Relaxed surfaces of K6Ta3Nb3B4O24 (Pm)

Miller indices refer to the conventional cell with roughly a = 8.8 Å, b = 15.3 Å, c = 3.9 Å, beta = 90.0°. A slab's termination, or an adsorbate's site, needn't be the most stable one. Unless it was free, the lattice is the bulk crystal's, which may come from another functional.

A (001) slab (12 B, 18 K, 9 Nb, 72 O and 9 Ta atoms), relaxed in r2SCAN with the first 40 atoms held:
120
Lattice="8.8079 0 0 0 15.2543 0 0 0 25.3999" pbc="T T F"
Ta 2.175 0 11.718
O 7.228 0 11.713
O 0.791 1.37 11.716
O 3.6 1.434 11.717
O 5.759 2.403 11.699
B 4.402 2.544 11.713
O 3.839 3.789 11.721
O 8.255 3.838 11.698
B 0.003 5.086 11.708
O 1.365 5.223 11.722
Ta 3.317 5.748 11.726
O 8.012 6.192 11.703
O 5.197 6.255 11.722
O 2.819 7.627 11.722
O 5.197 9 11.722
O 8.012 9.062 11.703
Ta 3.317 9.506 11.726
O 1.365 10.031 11.722
B 0.003 10.168 11.708
O 8.255 11.416 11.698
O 3.839 11.465 11.721
B 4.402 12.711 11.713
O 5.759 12.851 11.699
O 3.6 13.82 11.717
O 0.791 13.885 11.716
Nb 7.727 1.877 11.812
Nb 6.568 7.627 11.819
Nb 7.727 13.377 11.812
O 2.313 0 13.675
K 5.253 0 13.701
O 7.645 2.009 13.665
K 1.777 3.086 13.69
K 6.19 4.545 13.702
O 3.251 5.624 13.681
K 0.838 7.627 13.689
O 6.725 7.627 13.671
O 3.251 9.63 13.681
K 6.19 10.709 13.702
K 1.777 12.168 13.69
O 7.645 13.246 13.665
O 7.279 0 7.502
O 0.779 1.322 7.523
O 3.557 1.437 7.524
O 5.769 2.375 7.544
B 4.397 2.545 7.491
O 3.852 3.826 7.532
O 8.288 3.808 7.539
B 0.006 5.088 7.492
O 1.387 5.27 7.525
O 7.972 6.188 7.544
O 5.158 6.293 7.515
O 2.867 7.627 7.54
O 5.158 8.961 7.515
O 7.972 9.067 7.544
O 1.387 9.985 7.525
B 0.006 10.166 7.492
O 3.852 11.428 7.532
O 8.288 11.446 7.539
B 4.397 12.709 7.491
O 5.769 12.88 7.544
O 3.557 13.817 7.524
O 0.779 13.933 7.523
Ta 2.192 0 7.816
Nb 7.716 1.891 7.818
Ta 3.309 5.732 7.821
Nb 6.585 7.627 7.822
Ta 3.309 9.523 7.821
Nb 7.716 13.364 7.818
O 2.285 0 9.615
O 7.677 1.955 9.587
O 3.265 5.652 9.619
O 6.658 7.627 9.59
O 3.265 9.603 9.619
O 7.677 13.299 9.587
K 5.284 0 9.749
K 1.745 3.084 9.74
K 6.217 4.543 9.748
K 0.807 7.627 9.739
K 6.217 10.711 9.748
K 1.745 12.171 9.74
O 3.626 1.429 15.544
O 1.357 5.197 15.546
O 1.357 10.058 15.546
O 3.626 13.826 15.544
B 4.413 2.542 15.586
O 3.85 3.781 15.555
O 8.222 3.849 15.601
B 0 5.085 15.6
O 8.027 6.206 15.637
O 8.027 9.048 15.637
B 0 10.169 15.6
O 8.222 11.405 15.601
O 3.85 11.473 15.555
B 4.413 12.713 15.586
O 0.804 1.391 15.742
O 5.773 2.409 15.657
O 2.801 7.627 15.734
O 5.773 12.845 15.657
O 0.804 13.863 15.742
Ta 2.189 0 15.822
O 7.224 0 15.784
Ta 3.31 5.739 15.83
O 5.209 6.245 15.755
O 5.209 9.009 15.755
Ta 3.31 9.516 15.83
Nb 7.734 1.891 15.939
Nb 6.581 7.627 15.942
Nb 7.734 13.364 15.939
K 5.238 0 17.546
O 2.515 0 17.598
K 1.806 3.037 17.571
K 6.116 4.578 17.584
O 3.144 5.457 17.605
K 0.946 7.627 17.599
O 3.144 9.797 17.605
K 6.116 10.676 17.584
K 1.806 12.217 17.571
O 7.625 2.147 17.689
O 6.848 7.627 17.695
O 7.625 13.107 17.689
